Relaxed point defects in Ag2HgGeTe2S2 (Pmn21)

Each is one defect in a periodic cell, named by the atoms that it adds and removes. Nearby atoms may have rearranged, and its site needn't be the most stable one. Unless it was free, the lattice is the bulk crystal's, which may come from another functional.

Te in place of one Ag atom (Ag11Ge6Hg6S12Te13, charge +2, atomic moments summing to 0.6 μB), loosely relaxed in r2SCAN+rVV10:
48
Lattice="0 7.2984 -6.8824 8.6016 0 -6.8824 -8.6016 -7.2984 -6.8824" pbc="T T T"
S -0.006 -0.941 -17.97
Ge -0.052 1.169 -17.241
S -0.007 -5.999 -14.855
S -0.114 1.378 -14.938
Te -2.3 -2.434 -14.705
Te 2.22 -2.374 -14.616
Te 6.339 4.784 -14.57
S -4.292 0.944 -14.503
Te 2.319 2.113 -14.474
Ag -2.188 -5.143 -13.947
Ge -4.325 -1.163 -13.737
Hg -0.095 -1.109 -13.688
Ag -2.236 2.142 -13.735
S -4.294 -1.343 -11.5
S 4.295 -1.28 -11.474
S 4.291 6.055 -11.453
Te -2.094 -4.859 -11.217
Te 2.026 -4.839 -11.234
Te 2.014 2.483 -11.171
S 0.012 -0.965 -11.114
Te 6.555 2.435 -11.148
Te -1.965 2.526 -11.047
Hg -4.249 1.033 -10.557
Ag -6.464 -2.085 -10.454
Ag -2.114 -2.148 -10.542
Ag 2.14 -2.141 -10.482
Ag 6.442 5.186 -10.542
Ag 2.2 5.177 -10.411
Hg 4.265 1.068 -10.289
Hg -4.373 -6.197 -10.224
Ge 0.013 1.089 -10.228
S 0.191 1.055 -7.993
Te -2.326 -2.547 -7.828
S -3.934 0.845 -7.774
Te 2.122 -2.27 -7.718
S 4.326 0.893 -7.678
Te 2.226 4.828 -7.709
Ag -6.423 -5.134 -7.088
Ag -1.854 2.059 -6.954
Ag 2.248 2.134 -6.977
Ge -4.291 -1.188 -6.819
Ge 4.347 -1.161 -6.79
Hg -0.024 6.267 -6.815
Hg -0.437 -1.063 -6.511
Te 2.007 2.48 -4.275
S 0.016 -0.965 -4.062
Ag -2.211 -2.006 -3.482
Ge -0.005 1.171 -3.322

Te in place of one Hg atom (Ag12Ge6Hg5S12Te13, charge +2), relaxed in r2SCAN+rVV10:
48
Lattice="0 7.2984 -6.8824 8.6016 0 -6.8824 -8.6016 -7.2984 -6.8824" pbc="T T T"
S 0.007 -0.926 -18.178
Ge -0.015 1.208 -17.535
S 0.015 1.576 -15.299
Te 6.329 4.774 -14.673
S -4.186 0.98 -14.614
Te 2.014 -2.296 -14.546
Te -1.968 -2.243 -14.499
S 4.296 0.928 -14.523
Ag 2.108 2.025 -13.871
Ag -2.017 2 -13.765
Ge -4.247 -1.078 -13.725
Te -0.065 -0.274 -13.437
S -4.327 -1.277 -11.49
S 4.289 -1.287 -11.463
S 4.371 5.956 -11.47
Te -2.118 -4.812 -11.369
Te 2.094 -4.799 -11.38
Te 1.949 2.382 -11.159
Te -2.06 2.362 -11.079
Te 6.526 2.486 -11.051
S -0.028 -1.087 -10.872
Ag 2.161 5.174 -10.535
Hg -4.312 -6.296 -10.38
Ag -2.255 -2.185 -10.413
Ag 2.207 -2.187 -10.365
Ag -6.519 -2.013 -10.383
Ag 6.556 5.243 -10.366
Hg 4.235 1.035 -10.255
Hg -4.446 1.023 -10.245
Ge -0.033 1.067 -10.104
S -8.544 -6.105 -8.048
S -0.025 1.216 -7.884
Te 2.468 4.757 -7.831
Te -2.38 -2.565 -7.711
Te 2.274 -2.513 -7.665
S 4.286 0.921 -7.647
Ag -6.37 -5.19 -7.21
Ag 6.501 2.028 -7.184
Hg 0.093 6.062 -7.053
Ag -2.195 2.103 -6.898
Ag 2.159 2.079 -6.93
Ge -4.364 -1.156 -6.811
Hg -0.063 -1.186 -6.803
Ge 4.341 -1.17 -6.83
S -0.001 -0.958 -4.217
Te 2.039 2.519 -4.218
Ag -2.152 -2.167 -3.633
Ge -0.007 1.134 -3.404

Te in place of one Hg atom (Ag12Ge6Hg5S12Te13, charge +1, atomic moments summing to 0.7 μB), loosely relaxed in r2SCAN+rVV10:
48
Lattice="0 7.2984 -6.8824 8.6016 0 -6.8824 -8.6016 -7.2984 -6.8824" pbc="T T T"
S 0.02 -0.925 -18.119
Ge -0.007 1.217 -17.477
S -0.032 1.6 -15.266
Te 6.35 4.808 -14.664
Te 2.185 -2.356 -14.647
S -4.247 0.961 -14.62
Te -2.009 -2.258 -14.494
S 4.32 0.928 -14.494
Ag 2.083 1.975 -13.906
Ge -4.275 -1.091 -13.725
Ag -2.151 1.98 -13.711
Te -0.256 -0.295 -13.398
S 4.301 -1.314 -11.492
S -4.287 -1.23 -11.491
S 4.36 5.973 -11.467
Te -2.112 -4.825 -11.375
Te 2.085 -4.81 -11.389
Te 1.918 2.37 -11.189
Te -2.091 2.422 -11.016
Te 6.519 2.473 -11.036
S -0.044 -1.072 -10.843
Ag -6.448 -2.021 -10.461
Ag 2.169 5.144 -10.507
Hg -4.322 -6.265 -10.369
Ag -2.261 -2.215 -10.387
Ag 2.193 -2.186 -10.402
Ag 6.543 5.241 -10.379
Hg 4.2 1.004 -10.316
Hg -4.455 1.067 -10.19
Ge -0.078 1.087 -10.102
S -8.51 -6.11 -8.058
S -0.032 1.238 -7.881
Te 2.428 4.751 -7.798
Te -2.282 -2.558 -7.684
Te 2.322 -2.527 -7.687
S 4.304 0.915 -7.688
Ag -6.361 -5.088 -7.235
Ag 6.527 1.95 -7.163
Ag 2.176 2.03 -6.961
Hg 0.09 6.09 -6.971
Ge -4.309 -1.193 -6.855
Ag -2.188 2.14 -6.885
Hg 0.014 -1.177 -6.849
Ge 4.35 -1.162 -6.828
Te 2.026 2.501 -4.271
S 0.027 -0.958 -4.239
Ag -2.135 -2.086 -3.621
Ge 0.003 1.123 -3.412

Te in place of one Ge atom (Ag12Ge5Hg6S12Te13, charge +2), relaxed in r2SCAN+rVV10:
48
Lattice="0 7.2984 -6.8824 8.6016 0 -6.8824 -8.6016 -7.2984 -6.8824" pbc="T T T"
S -0.029 -1.213 -18.329
Te -0.063 0.91 -17.016
Te 6.297 4.792 -14.675
Te -2.185 -2.352 -14.606
Te 2.206 -2.396 -14.624
S -4.321 1.002 -14.533
S 4.342 0.96 -14.53
S 0.034 1.557 -14.52
Ag -2.09 -5.095 -13.938
Ag -2.234 2.118 -13.82
Ag 2.298 2.137 -13.827
Ge -4.276 -1.102 -13.724
Hg 0.032 -0.916 -13.619
S -4.329 -1.25 -11.476
S 4.311 -1.321 -11.489
S 4.363 6.022 -11.469
Te -2.103 -4.803 -11.211
Te 1.978 -4.785 -11.21
Te 6.52 2.388 -11.184
Te -2.07 2.447 -11.104
Te 2.041 2.455 -11.123
S -0.01 -0.944 -11.033
Ag -6.508 -2.127 -10.48
Ag -2.192 -2.072 -10.502
Ag 6.492 5.096 -10.47
Ag 2.188 5.204 -10.472
Ag 2.167 -2.036 -10.44
Hg -4.406 -6.255 -10.283
Hg -4.384 1.082 -10.27
Hg 4.267 0.988 -10.233
Ge -0.017 1.147 -10.211
S 0.023 1.26 -7.986
Te -2.301 -2.451 -7.779
Te 2.377 4.782 -7.771
Te 2.3 -2.433 -7.728
S 4.384 0.972 -7.636
Hg 0.038 6.163 -7.164
Ag -6.476 -5.131 -7.044
Ag 2.197 2.029 -7.036
Ag -2.116 2.101 -7.021
Ge -4.319 -1.142 -6.844
Hg -0.019 -1.128 -6.836
Ge 4.338 -1.118 -6.825
Te 2.014 2.449 -4.339
S 0.031 -0.973 -4.234
Ag -2.115 -2.116 -3.628
Ge -0.016 1.13 -3.438
S 0.002 1.265 -1.195

Te in place of one Ge atom (Ag12Ge5Hg6S12Te13, charge +1, atomic moments summing to 0.7 μB), loosely relaxed in r2SCAN+rVV10:
48
Lattice="0 7.2984 -6.8824 8.6016 0 -6.8824 -8.6016 -7.2984 -6.8824" pbc="T T T"
S -0.019 -1.252 -18.382
Te -0.045 0.845 -16.967
Te 6.271 4.802 -14.719
Te 2.185 -2.379 -14.627
Te -2.177 -2.341 -14.607
S -4.321 0.989 -14.542
S 4.338 0.963 -14.548
S 0.017 1.59 -14.462
Ag -2.077 -5.088 -13.929
Ag -2.274 2.154 -13.764
Ag 2.316 2.151 -13.773
Ge -4.286 -1.108 -13.732
Hg 0.022 -0.857 -13.603
S 4.288 -1.319 -11.512
S -4.337 -1.242 -11.489
S 4.372 6.029 -11.47
Te -2.071 -4.826 -11.192
Te 1.974 -4.806 -11.225
Te 6.519 2.384 -11.184
Te -2.058 2.45 -11.062
Te 2.04 2.452 -11.075
S -0.01 -0.968 -11.021
Ag -6.504 -2.124 -10.484
Ag -2.212 -2.077 -10.496
Ag 6.501 5.1 -10.475
Ag 2.193 5.229 -10.5
Ag 2.169 -2.07 -10.417
Hg -4.373 -6.241 -10.284
Hg -4.393 1.098 -10.282
Hg 4.27 0.976 -10.23
Ge -0.012 1.128 -10.217
S 0.021 1.246 -7.987
Te -2.311 -2.46 -7.776
Te 2.395 4.777 -7.806
Te 2.301 -2.436 -7.705
S 4.392 0.976 -7.632
Hg 0.036 6.123 -7.194
Ag -6.473 -5.128 -7.065
Ag 2.199 2.038 -7.039
Ag -2.115 2.115 -7.024
Ge -4.324 -1.132 -6.864
Hg -0.024 -1.13 -6.851
Ge 4.344 -1.114 -6.823
Te 2.027 2.446 -4.34
S 0.028 -0.966 -4.243
Ag -2.134 -2.084 -3.664
Ge -0.009 1.132 -3.443
S 0.005 1.253 -1.203

Ag in place of one S atom (Ag13Ge6Hg6S11Te12, charge +1), loosely relaxed in r2SCAN+rVV10:
48
Lattice="0 7.2984 -6.8824 8.6016 0 -6.8824 -8.6016 -7.2984 -6.8824" pbc="T T T"
S -0.003 -0.911 -17.984
Ge -0.035 1.184 -17.18
S 0.011 -6.046 -14.891
S 0.014 1.24 -14.937
Te -2.374 -2.531 -14.666
Te 6.251 4.86 -14.673
S 4.29 1.001 -14.575
S -4.172 0.982 -14.549
Hg 0.06 -1.29 -14.396
Ag -2.135 -5.269 -13.949
Ag 2.144 2.077 -13.866
Ag -2.053 2.096 -13.806
Ge -4.288 -1.087 -13.691
S 4.399 -1.113 -11.492
S 4.259 6.025 -11.52
S -4.325 -1.116 -11.45
Te 1.957 -4.813 -11.304
Te -2.095 -4.893 -11.237
Te 1.863 2.405 -11.173
Te -1.936 2.399 -11.112
Te 6.564 2.478 -11.133
Ag -6.457 -2.074 -10.454
Ag 6.425 5.222 -10.534
Ag 2.607 -2.329 -10.355
Ag 2.162 5.118 -10.443
Hg -4.379 -6.298 -10.262
Ag -2.566 -2.377 -10.294
Hg -4.314 1.29 -10.328
Hg 4.171 1.275 -10.308
Ge -0.026 0.83 -10.165
Ag 0.021 -1.606 -9.539
S -0.012 1.6 -7.973
Te -6.147 -2.565 -7.738
S 4.283 0.991 -7.682
Te 2.288 4.885 -7.712
Te -2.11 -2.392 -7.588
Te 2.136 -2.42 -7.645
Ag -6.389 -5.369 -7.099
Ag -2.235 2.168 -6.952
Ag 2.217 2.166 -6.952
Ge -4.236 -1.061 -6.857
Ge 4.251 -1.088 -6.88
Hg -0.056 6.15 -6.849
Hg 0.031 -0.521 -6.64
Te 2.03 2.484 -4.251
S 0.023 -0.941 -4.16
Ag -2.141 -2.164 -3.634
Ge -0.011 1.165 -3.354

Ag in place of one S atom (Ag13Ge6Hg6S11Te12, charge -1), loosely relaxed in r2SCAN+rVV10:
48
Lattice="0 7.2984 -6.8824 8.6016 0 -6.8824 -8.6016 -7.2984 -6.8824" pbc="T T T"
S -0.02 -1.397 -18.427
Ge 0.051 0.409 -17.038
S 0.004 -6.059 -14.902
Te 6.265 4.767 -14.714
Te 1.956 -2.219 -14.553
S 4.218 0.941 -14.497
Te -1.971 -2.165 -14.433
S -4.254 1.04 -14.448
Hg -0.003 0.258 -14.011
Ag -2.093 -4.949 -13.881
Ag -2.034 2.195 -13.783
Ag 2.058 2.172 -13.82
Ge -4.202 -1.09 -13.696
S 4.144 -1.362 -11.481
S -4.291 -1.296 -11.456
S 4.39 6.043 -11.429
Te 1.906 -5.044 -11.174
S -0.011 -0.93 -11.18
Te -1.858 -5.025 -11.065
Te 2.047 2.421 -11.059
Te 6.536 2.394 -11.135
Te -2.019 2.431 -11.049
Ag -2.09 -2.189 -10.552
Ag 2.188 5.223 -10.547
Ag 1.94 -2.31 -10.435
Ag -6.468 -2.117 -10.42
Hg -4.377 1.107 -10.297
Ag 6.501 5.124 -10.297
Hg -4.237 -6.118 -10.22
Hg 4.299 0.941 -10.239
Ge 0.005 1.048 -10.2
Ag 0.004 -4.415 -8.747
S 0.005 1.272 -7.954
Te -2.359 -2.456 -7.776
Te 2.494 4.784 -7.84
Te 2.251 -2.423 -7.67
S 4.419 0.964 -7.603
Hg 0.093 6.071 -7.198
Ag -6.431 -4.978 -7.101
Ag -2.202 2.053 -6.979
Ag 2.215 2.056 -6.998
Ge -4.473 -1.163 -6.84
Hg -0.097 -1.069 -6.801
Ge 4.39 -1.127 -6.771
Te 2.053 2.409 -4.286
S -0.026 -0.98 -4.183
Ag -2.261 -2.067 -3.666
Ge 0 1.125 -3.374

Ag in place of one Te atom (Ag13Ge6Hg6S12Te11, charge +1), relaxed in r2SCAN+rVV10:
48
Lattice="0 7.2984 -6.8824 8.6016 0 -6.8824 -8.6016 -7.2984 -6.8824" pbc="T T T"
S 0.085 -0.784 -17.897
Ge 0.266 1.46 -17.396
S 0.167 1.442 -15.091
Te -2.324 -2.416 -14.705
Te 6.324 4.815 -14.573
S 4.268 0.846 -14.475
S -4.215 0.923 -14.489
Te 2.076 -2.516 -14.221
Ag -2.001 2.057 -13.983
Ag -2.133 -5.092 -13.867
Ag 2.215 2.176 -13.861
Hg -0.267 -0.734 -13.841
Ge -4.359 -1.176 -13.696
Ag 1.47 -4.139 -11.977
S -4.581 -1.31 -11.453
S 4.251 5.977 -11.513
S 4.333 -1.288 -11.354
Te -2.1 -4.822 -11.15
S -0.139 -0.92 -11.176
Te -2.079 2.432 -11.245
Te 2.036 2.461 -11.165
Te 6.556 2.515 -11.119
Ag 6.493 5.378 -10.551
Ag -2.326 -2.093 -10.498
Ag 2.077 5.227 -10.488
Ag 2.079 -1.722 -10.44
Hg -4.29 -6.292 -10.286
Ge -0.02 1.161 -10.295
Ag -6.688 -2.337 -10.208
Hg 4.302 1.115 -10.211
Hg -3.706 0.6 -10.022
S -0.055 1.273 -8.054
S 8.493 1.126 -8.024
Te -2.348 -2.497 -7.767
Te 2.249 -2.449 -7.823
Te 2.233 4.823 -7.772
Ag -6.431 -5.373 -7.56
S 4.316 0.985 -7.617
Ag 2.118 2.091 -7.027
Hg -0.046 -1.091 -6.896
Ge 4.283 -1.124 -6.866
Ag -2.185 2.081 -6.944
Ge -4.331 -1.232 -6.704
Hg 0.01 6.094 -6.639
S -0.079 -0.984 -4.282
Te 1.99 2.372 -4.285
Ag -2.131 -2.195 -3.5
Ge -0.079 1.078 -3.389

Ag in place of one Te atom (Ag13Ge6Hg6S12Te11, charge +3), relaxed in r2SCAN+rVV10:
48
Lattice="0 7.2984 -6.8824 8.6016 0 -6.8824 -8.6016 -7.2984 -6.8824" pbc="T T T"
S 0.014 -0.878 -17.924
Ge 0.039 1.255 -17.271
S 0.099 1.43 -15.032
Te -2.322 -2.4 -14.708
Te 6.291 4.763 -14.602
S 4.238 0.841 -14.476
S -4.233 0.964 -14.501
Te 2.046 -2.513 -14.211
Ag -2.102 -5.107 -13.922
Ag -2.063 2.111 -13.931
Ag 2.195 2.183 -13.902
Hg -0.277 -0.771 -13.765
Ge -4.36 -1.145 -13.695
Ag 0.692 -4.031 -12.115
S 4.356 6.067 -11.55
S -4.501 -1.272 -11.442
S 4.379 -1.289 -11.342
Te -2.084 -4.79 -11.207
Te 6.633 2.444 -11.193
Te -1.975 2.464 -11.218
Te 2.094 2.493 -11.198
S -0.09 -0.909 -11.149
Ag 6.477 5.168 -10.576
Ag -2.262 -2.083 -10.479
Ag 2.109 -1.761 -10.461
Ag 2.254 5.225 -10.458
Hg 4.325 1.119 -10.275
Ge 0.064 1.179 -10.257
Hg -4.504 -6.356 -10.215
Ag -6.61 -2.219 -10.219
Hg -3.64 0.662 -10.006
S 8.544 1.107 -8.003
S 0.004 1.282 -8.024
Te 2.253 -2.438 -7.823
Te -2.336 -2.475 -7.748
S 4.349 1.014 -7.675
Te 2.248 4.806 -7.749
Ag -6.442 -5.284 -7.409
Ag -2.182 2.01 -7.011
Ag 2.167 2.06 -6.999
Hg -0.032 -1.09 -6.865
Ge 4.305 -1.094 -6.924
Ge -4.338 -1.229 -6.685
Hg -0.037 6.028 -6.748
S 0.055 -0.999 -4.25
Te 1.999 2.475 -4.288
Ag -2.052 -2.153 -3.524
Ge -0.009 1.057 -3.372

Ag in place of one Te atom (Ag13Ge6Hg6S12Te11, charge -1), loosely relaxed in r2SCAN+rVV10:
48
Lattice="0 7.2984 -6.8824 8.6016 0 -6.8824 -8.6016 -7.2984 -6.8824" pbc="T T T"
S 0.094 -0.927 -17.908
Ge 0.262 1.338 -17.441
Hg 3.632 2.753 -16.992
S 0.197 1.318 -15.101
Te -2.275 -2.464 -14.635
Te 6.312 4.745 -14.634
S -4.11 0.844 -14.476
Te 2.165 -2.596 -14.26
Ag 2.39 2.146 -14.088
Ag -2.068 -5.147 -13.832
Hg -0.134 -0.85 -13.754
Ag -1.869 2.078 -13.839
Ge -4.324 -1.233 -13.58
Ag 1.62 -4.249 -11.991
S 4.291 5.957 -11.478
S -4.439 -1.025 -11.401
S 4.49 -1.247 -11.348
Te 2.029 2.334 -11.285
Te -2.08 -4.821 -11.119
S 0.028 -1.061 -11.094
Te -2.16 2.086 -11.102
Te 6.619 2.469 -11.14
Ag -2.316 -2.013 -10.518
Ag 2.112 5.035 -10.524
Ag 6.491 5.307 -10.474
Ag -6.401 -2.265 -10.382
Ag 2.26 -1.909 -10.371
Ge 0.005 1.055 -10.265
Hg -4.199 -6.33 -10.209
Hg 4.299 1.146 -10.237
S 0.049 1.26 -8.019
Te -2.344 -2.56 -7.777
Te 2.29 4.776 -7.777
S -4.241 0.731 -7.745
Ag -6.337 -5.47 -7.591
Te 2.177 -2.378 -7.641
S 4.388 0.934 -7.617
Ag -2.199 1.973 -6.971
Ag 2.222 2.071 -6.965
Ge 4.32 -1.167 -6.831
Hg -0.211 -1.041 -6.813
Ge -4.282 -1.2 -6.701
Hg 0.003 5.954 -6.65
S -0.034 -1.035 -4.213
Te 2.053 2.336 -4.216
Ag -2.038 -2.522 -3.661
Ge -0.038 1.038 -3.353
S -0.048 1.052 -1.106

Ag in place of one Te atom (Ag13Ge6Hg6S12Te11, charge -3), loosely relaxed in r2SCAN+rVV10:
48
Lattice="0 7.2984 -6.8824 8.6016 0 -6.8824 -8.6016 -7.2984 -6.8824" pbc="T T T"
S 0.087 -0.89 -17.793
Ge 0.182 1.425 -17.387
S 0.201 1.272 -15.037
Te 6.107 4.797 -14.626
Te -2.479 -2.716 -14.442
S -4.096 0.844 -14.333
Te 2.083 -2.534 -14.176
Hg -0.47 -0.887 -14.059
Ag 2.455 2.031 -13.908
Ag -1.841 2.123 -13.814
Ag -1.904 -5.581 -13.684
Ge -4.43 -1.234 -13.487
Ag 1.566 -4.098 -11.84
S 4.608 -1.146 -11.394
S 4.46 5.925 -11.359
S -4.443 -1.025 -11.3
S -0.043 -0.86 -11.28
Te 6.696 2.469 -11.287
Te 2.144 2.475 -11.23
Te -2.198 -4.849 -11.077
Te -2.009 2.342 -11.09
Ag 2.303 -1.554 -10.684
Ag -2.22 -1.99 -10.507
Hg -4.936 2.208 -10.357
Ag 2.233 5.22 -10.405
Ge 0.084 1.162 -10.295
Ag -6.428 -2.258 -10.228
Ag 6.579 5.158 -10.242
Hg -4.179 -6.544 -10.053
Hg 4.404 1.286 -10.107
Te 1.717 -2.996 -8.483
S 0.13 1.204 -8.04
Te -2.341 -2.564 -7.784
S -4.224 0.689 -7.833
S 4.414 1.055 -7.603
Te 2.095 4.907 -7.648
Ag -6.279 -5.307 -7.458
Ag -2.174 2.022 -7.175
Hg 0.169 -1.268 -7.028
Ag 2.245 2.175 -6.953
Ge 3.846 -1.179 -6.838
Ge -4.25 -1.221 -6.728
Hg -0.352 5.902 -6.463
S 0.1 -0.957 -4.372
Te 2.175 2.367 -4.168
Ag -1.859 -2.294 -3.552
Ge 0.043 1.093 -3.436
S 0.083 1.024 -1.198

Hg in place of one S atom (Ag12Ge6Hg7S11Te12, charge +2), loosely relaxed in r2SCAN+rVV10:
48
Lattice="0 7.2984 -6.8824 8.6016 0 -6.8824 -8.6016 -7.2984 -6.8824" pbc="T T T"
S 0.046 -0.954 -17.92
Ge -0.043 1.136 -17.111
S 0.017 -6.03 -14.901
S 0.009 1.198 -14.87
Te 6.309 4.904 -14.672
Te -2.36 -2.558 -14.603
S -4.135 0.982 -14.538
S 4.246 1.03 -14.508
Hg 0.046 -1.322 -14.2
Ag -2.114 -5.304 -13.926
Ag -2.041 2.199 -13.856
Ag 2.091 2.167 -13.852
Ge -4.272 -1.083 -13.678
S 4.355 -1.109 -11.457
S 4.318 5.956 -11.479
S -4.289 -1.105 -11.432
Te 1.94 -4.876 -11.319
Te -2.114 -4.987 -11.208
Te -2.066 2.432 -11.142
Te 1.987 2.464 -11.143
Te 6.578 2.462 -11.139
Hg -0.05 -1.364 -10.717
Ag 6.492 5.18 -10.465
Ag 2.569 -2.41 -10.424
Ag -6.395 -2.118 -10.407
Ag 2.18 5.229 -10.4
Ag -2.626 -2.492 -10.316
Hg -4.436 -6.358 -10.24
Hg -4.423 1.21 -10.202
Hg 4.278 1.217 -10.173
Ge -0.037 1.262 -10.097
S -0.052 1.497 -7.885
Te -6.158 -2.572 -7.685
Te 2.196 -2.4 -7.715
Te 2.278 4.917 -7.692
Te -2.15 -2.336 -7.64
S 4.274 0.982 -7.591
Ag -6.371 -5.405 -7.122
Ag -2.274 2.225 -6.959
Ag 2.187 2.199 -6.971
Ge -4.251 -1.054 -6.822
Ge 4.279 -1.125 -6.833
Hg -0.041 6.208 -6.766
Hg 0.086 -0.791 -6.717
Te 2.04 2.462 -4.256
S 0.021 -0.967 -4.18
Ag -2.157 -2.12 -3.635
Ge -0.002 1.137 -3.366

Hg in place of one S atom (Ag12Ge6Hg7S11Te12, charge -2), loosely relaxed in r2SCAN+rVV10:
48
Lattice="0 7.2984 -6.8824 8.6016 0 -6.8824 -8.6016 -7.2984 -6.8824" pbc="T T T"
S 0.032 -1.141 -18.334
Ge 0.037 0.78 -17.036
Te 1.933 -2.288 -14.668
Te 6.346 4.873 -14.743
S 4.209 0.925 -14.604
S -4.242 0.987 -14.583
Te -1.974 -2.276 -14.55
Ag -2.096 -5.029 -14.05
Ge -4.141 -1.131 -13.78
Hg -0.063 0.033 -13.684
Ag 2.134 1.79 -13.611
Ag -2.169 1.902 -13.574
S -4.209 -1.313 -11.529
S 4.091 -1.31 -11.499
S 4.448 6.085 -11.452
Te 1.919 -4.949 -11.386
Te -1.887 -4.956 -11.308
Te 6.509 2.421 -11.194
Te 1.944 2.475 -10.98
S 0.009 -1.039 -10.858
Te -2.062 2.421 -10.915
Ag 2.218 5.346 -10.586
Ag -6.397 -2.016 -10.508
Hg -4.18 -6.09 -10.356
Ag -2.137 -2.303 -10.407
Hg -4.506 1.063 -10.404
Ag 6.569 5.153 -10.401
Ag 2.08 -2.381 -10.252
Hg 4.235 0.971 -10.301
Ge -0.038 1.011 -10.097
Hg 0.011 -4.353 -8.249
S -0.035 1.277 -7.857
Te 2.501 4.814 -7.887
S 4.357 1.037 -7.687
Te -2.414 -2.542 -7.628
Te 2.402 -2.495 -7.506
Ag -6.415 -5.023 -7.248
Hg 0.156 6.122 -7.088
Ag 2.188 2.126 -6.994
Ag -2.28 2.156 -7.044
Ge -4.53 -1.183 -6.896
Hg -0.037 -1.134 -6.933
Ge 4.434 -1.039 -6.812
S -0.036 -0.976 -4.259
Te 2.045 2.461 -4.294
Ag -2.295 -2.015 -3.723
Ge -0.017 1.125 -3.467
S 0.007 1.224 -1.238

Hg in place of one S atom (Ag12Ge6Hg7S11Te12, charge -4), relaxed in r2SCAN+rVV10:
48
Lattice="0 7.2984 -6.8824 8.6016 0 -6.8824 -8.6016 -7.2984 -6.8824" pbc="T T T"
S 0.028 -0.745 -17.851
Ge -0.046 1.472 -16.772
Te -2.317 -2.485 -14.694
Te 2.201 -2.236 -14.659
Te 6.415 5.02 -14.698
S -4.136 0.978 -14.632
S -0.1 0.652 -14.532
S 4.235 1.092 -14.486
Ag 1.867 2.071 -13.95
Ag -1.93 2.245 -13.921
Ge -4.264 -1.109 -13.786
Hg -0.149 -1.312 -12.756
S 4.484 -1.039 -11.559
S -4.372 -0.898 -11.583
S 4.224 5.783 -11.646
Te -2.246 -4.963 -11.542
Te 2.142 -5.002 -11.535
Te 1.888 2.487 -11.196
Te -1.819 2.444 -11.147
Te 6.66 2.601 -11.143
Ag 2.75 -2.495 -10.696
Ag -3.161 -2.664 -10.467
Ag -6.409 -2.05 -10.546
Ag 6.469 5.439 -10.47
Hg 4.249 1.343 -10.415
Ag 2.085 5.176 -10.44
Hg -3.964 -6.67 -10.276
Hg -0.15 -2.534 -10.296
Ge 0.059 0.784 -10.098
Hg -4.222 1.559 -10.15
S -8.52 -5.965 -8.072
Te 1.902 -2.515 -8.047
Te -2.076 -2.347 -7.906
S -0.004 1.646 -7.897
S 4.161 0.873 -7.799
Te 2.204 4.96 -7.712
Ag -6.176 -4.933 -7.409
Ag 6.356 2.02 -7.411
Ge 4.128 -1.292 -7.038
Ge -4.229 -1.113 -6.96
Ag -2.282 2.319 -6.995
Ag 2.261 2.223 -6.882
Hg 0.137 -0.615 -6.817
Hg 0.004 6.363 -6.568
S 0.025 -0.851 -4.259
Te 2.281 2.427 -4.152
Ag -2.092 -2.159 -3.687
Ge 0.097 1.252 -3.42

Hg in place of one S atom (Ag12Ge6Hg7S11Te12, charge +1, atomic moments summing to 0.7 μB), loosely relaxed in r2SCAN+rVV10:
48
Lattice="0 7.2984 -6.8824 8.6016 0 -6.8824 -8.6016 -7.2984 -6.8824" pbc="T T T"
S 0.04 -0.953 -17.925
Ge -0.027 1.127 -17.088
S 0.02 -6.034 -14.888
S 0.007 1.148 -14.85
Te -2.387 -2.542 -14.671
Te 6.305 4.899 -14.643
S -4.163 0.978 -14.52
S 4.261 1.008 -14.49
Hg 0.054 -1.386 -14.082
Ag -2.121 -5.248 -13.913
Ag 2.097 2.139 -13.826
Ag -2.045 2.168 -13.816
Ge -4.278 -1.094 -13.676
S 4.298 5.997 -11.482
S -4.278 -1.09 -11.435
S 4.345 -1.125 -11.444
Te 1.964 -4.884 -11.259
Te -2.093 -4.976 -11.185
Hg -0.085 -1.456 -11.19
Te -1.994 2.47 -11.1
Te 1.915 2.481 -11.121
Te 6.56 2.461 -11.107
Ag -6.381 -2.102 -10.46
Ag 6.471 5.205 -10.513
Ag 2.524 -2.357 -10.383
Ag 2.168 5.218 -10.409
Ag -2.601 -2.451 -10.277
Hg -4.417 -6.327 -10.219
Hg 4.191 1.241 -10.22
Hg -4.32 1.271 -10.202
Ge -0.034 1.071 -10.068
S -0.044 1.524 -7.852
Te -6.128 -2.568 -7.752
Te 2.181 -2.414 -7.698
Te 2.274 4.905 -7.686
Te -2.13 -2.365 -7.62
S 4.291 0.98 -7.614
Ag -6.379 -5.341 -7.079
Ag 2.204 2.178 -6.971
Ag -2.261 2.225 -6.931
Ge -4.237 -1.079 -6.809
Ge 4.265 -1.118 -6.839
Hg 0.076 -0.768 -6.754
Hg -0.03 6.211 -6.767
Te 2.031 2.471 -4.255
S 0.02 -0.939 -4.183
Ag -2.152 -2.092 -3.607
Ge -0.009 1.148 -3.354

Hg in place of one S atom (Ag12Ge6Hg7S11Te12, charge -1, atomic moments summing to 0.7 μB), loosely relaxed in r2SCAN+rVV10:
48
Lattice="0 7.2984 -6.8824 8.6016 0 -6.8824 -8.6016 -7.2984 -6.8824" pbc="T T T"
S 0.022 -1.183 -18.346
Ge 0.03 0.72 -17.057
Hg 0.023 2.836 -15.093
Te 6.33 4.862 -14.734
Te 1.974 -2.26 -14.615
S 4.239 0.909 -14.621
S -4.264 0.973 -14.587
Te -1.997 -2.233 -14.521
Ag -2.097 -5.021 -14.014
Ge -4.196 -1.127 -13.753
Hg -0.038 -0.059 -13.764
Ag 2.191 1.83 -13.611
Ag -2.201 1.953 -13.6
S -4.235 -1.313 -11.509
S 4.115 -1.306 -11.487
S 4.43 6.063 -11.458
Te -1.878 -4.944 -11.258
Te 1.9 -4.943 -11.345
Te 6.522 2.426 -11.185
S 0.008 -0.985 -11.007
Te -2.046 2.431 -10.952
Te 1.96 2.474 -10.998
Ag 2.209 5.334 -10.577
Ag -6.425 -2.03 -10.469
Hg -4.194 -6.108 -10.374
Ag -2.104 -2.247 -10.447
Hg -4.486 1.08 -10.432
Ag 6.555 5.151 -10.382
Ag 2.03 -2.334 -10.293
Hg 4.262 0.991 -10.287
Ge -0.029 1.034 -10.125
S -0.039 1.256 -7.887
Te 2.479 4.791 -7.88
Te -2.394 -2.528 -7.679
S 4.359 1.03 -7.664
Te 2.374 -2.483 -7.553
Ag -6.411 -5.03 -7.219
Hg 0.142 6.125 -7.109
Ag 2.168 2.1 -6.98
Ag -2.269 2.152 -7.037
Ge -4.474 -1.165 -6.862
Hg -0.04 -1.134 -6.887
Ge 4.423 -1.051 -6.811
Te 2.043 2.467 -4.281
S -0.033 -0.97 -4.239
Ag -2.281 -2.014 -3.701
Ge -0.011 1.132 -3.443
S 0.007 1.244 -1.209
